Relaxed structures: Fm-3m Pd(110) on P42/mnm SnO2(110)

6 cells of Pd(110) on 3 of SnO2(110), with [1-1-1] along [1-10]; the film is strained by +0.7% and −0.4% in the plane and +0.1% along its normal. The learned potential PET-MAD placed the film on the substrate, for up to three pairs of terminations. DFT then relaxed up to 6 Å on each side of the interface, with the rest of the substrate held and the rest of the film rigid, and the same atoms of each slab alone.

The strained slab of Fm-3m Pd(110) alone (Pd54), relaxed in r2SCAN+rVV10:
54
Lattice="0 6.7203 0 -9.6145 0 0 0 0 24" pbc="T T F"
Pd -5.62 0.005 6.607
Pd -0.813 0.005 6.607
Pd -7.223 2.245 6.607
Pd -2.415 2.245 6.607
Pd -8.825 4.485 6.607
Pd -4.018 4.485 6.607
Pd -8.024 0.005 7.85
Pd -3.217 0.005 7.85
Pd -4.819 2.245 7.85
Pd -0.012 2.245 7.85
Pd -6.422 4.485 7.85
Pd -1.614 4.485 7.85
Pd -5.621 0.004 9.275
Pd -0.814 0.004 9.275
Pd -7.224 2.244 9.275
Pd -2.416 2.244 9.275
Pd -8.826 4.485 9.275
Pd -4.019 4.485 9.275
Pd -8.025 0.004 10.63
Pd -3.218 0.004 10.63
Pd -4.82 2.244 10.63
Pd -0.013 2.244 10.63
Pd -6.423 4.484 10.63
Pd -1.615 4.484 10.63
Pd -5.621 0.004 12.007
Pd -0.814 0.004 12.007
Pd -7.224 2.244 12.007
Pd -2.417 2.244 12.007
Pd -8.826 4.484 12.007
Pd -4.019 4.484 12.007
Pd -8.024 0.005 13.351
Pd -3.217 0.005 13.351
Pd -4.819 2.246 13.351
Pd -0.012 2.246 13.351
Pd -6.422 4.486 13.351
Pd -1.615 4.486 13.351
Pd -5.619 0.005 14.721
Pd -0.812 0.005 14.721
Pd -7.221 2.245 14.721
Pd -2.414 2.245 14.721
Pd -8.824 4.485 14.721
Pd -4.017 4.485 14.721
Pd -8.021 0.004 16.131
Pd -3.213 0.004 16.131
Pd -4.816 2.244 16.131
Pd -0.009 2.244 16.131
Pd -6.418 4.484 16.131
Pd -1.611 4.484 16.131
Pd -5.617 0.004 17.397
Pd -0.81 0.004 17.397
Pd -7.219 2.244 17.397
Pd -2.412 2.244 17.397
Pd -8.822 4.484 17.397
Pd -4.015 4.484 17.397
